Relaxed surfaces of Ca2HfO4 (Pbam)

Miller indices refer to the conventional cell with roughly a = 5.7 Å, b = 9.8 Å, c = 3.3 Å. A slab's termination, or an adsorbate's site, needn't be the most stable one. Unless it was free, the lattice is the bulk crystal's, which may come from another functional.

A (010) slab with H added as an adsorbate (8 Ca, 1 H, 4 Hf and 16 O atoms, net moment 1 μB), relaxed in r2SCAN with the first 10 atoms held:
29
Lattice="-6.5261 0 0 -3.263 -5.7093 0 0 0 23.7546" pbc="T T F"
O -8.16 -4.672 6.386
O -4.897 -4.672 6.386
Ca -6.528 -3.336 6.628
Ca -3.265 -3.336 6.627
O -6.528 -1.344 7.7
O -3.265 -1.344 7.7
Hf -4.896 -0.035 8.109
Hf -1.633 -0.035 8.11
O -6.529 -4.463 8.681
O -3.265 -4.463 8.681
Ca -6.527 -2.466 10.019
Ca -3.265 -2.484 10.002
O -4.885 -0.802 10.034
O -1.645 -0.802 10.034
Ca -6.528 -5.316 11.231
O -8.17 -3.659 11.241
O -4.885 -3.662 11.242
Ca -3.264 -5.321 11.268
O -6.527 -1.63 12.407
O -3.266 -1.537 12.61
Hf -4.951 -2.724 13.102
Hf -1.579 -2.723 13.101
O -3.262 -4.178 13.497
O -6.53 -4.021 13.74
H -3.259 -4.679 14.32
Ca -3.266 -0.441 14.843
O -4.897 -1.898 14.928
O -1.63 -1.893 14.925
Ca -6.528 -2.681 16.057

A (010) slab with H added as an adsorbate (8 Ca, 1 H, 4 Hf and 16 O atoms), relaxed in r2SCAN with the first 10 atoms held:
29
Lattice="-6.5261 0 0 -3.263 -5.7093 0 0 0 23.7546" pbc="T T F"
O -8.16 -4.672 6.386
O -4.897 -4.672 6.386
Ca -6.528 -3.336 6.628
Ca -3.265 -3.336 6.627
O -6.528 -1.344 7.7
O -3.265 -1.344 7.7
Hf -4.896 -0.035 8.109
Hf -1.633 -0.035 8.11
O -6.529 -4.463 8.681
O -3.265 -4.463 8.681
Ca -6.517 -2.476 10.006
Ca -3.277 -2.475 10.007
O -4.897 -0.796 10.042
O -1.634 -0.809 10.033
O -8.16 -3.67 11.193
O -4.897 -3.622 11.213
Ca -6.507 -5.341 11.258
Ca -3.286 -5.341 11.256
O -6.588 -1.599 12.621
O -3.208 -1.601 12.619
Hf -8.161 -2.93 13.049
Hf -4.897 -2.867 13.175
O -6.524 -4.206 13.499
O -3.265 -4.206 13.499
O -4.899 -1.766 14.839
Ca -6.515 -0.372 14.755
Ca -3.283 -0.369 14.763
O -1.637 -1.935 15.035
H -1.628 -2.548 15.789

A (010) slab (8 Ca, 4 Hf and 16 O atoms), relaxed in r2SCAN with the first 10 atoms held:
28
Lattice="-6.5261 0 0 -3.263 -5.7093 0 0 0 23.7546" pbc="T T F"
O -8.16 -4.672 6.386
O -4.897 -4.672 6.386
Ca -6.528 -3.336 6.628
Ca -3.265 -3.336 6.627
O -6.528 -1.344 7.7
O -3.265 -1.344 7.7
Hf -4.896 -0.035 8.109
Hf -1.633 -0.035 8.11
O -6.529 -4.463 8.681
O -3.265 -4.463 8.681
Ca -6.528 -2.475 10.029
Ca -3.265 -2.474 10.029
O -4.896 -0.801 10.035
O -1.634 -0.802 10.035
Ca -6.528 -5.329 11.225
Ca -3.265 -5.33 11.225
O -8.16 -3.658 11.219
O -4.896 -3.657 11.219
O -6.527 -1.614 12.574
O -3.267 -1.616 12.576
Hf -8.16 -2.896 13.146
Hf -4.897 -2.898 13.147
O -6.529 -4.207 13.552
O -3.265 -4.205 13.553
Ca -6.528 -0.488 14.625
Ca -3.265 -0.489 14.625
O -4.897 -1.824 14.869
O -1.633 -1.825 14.868
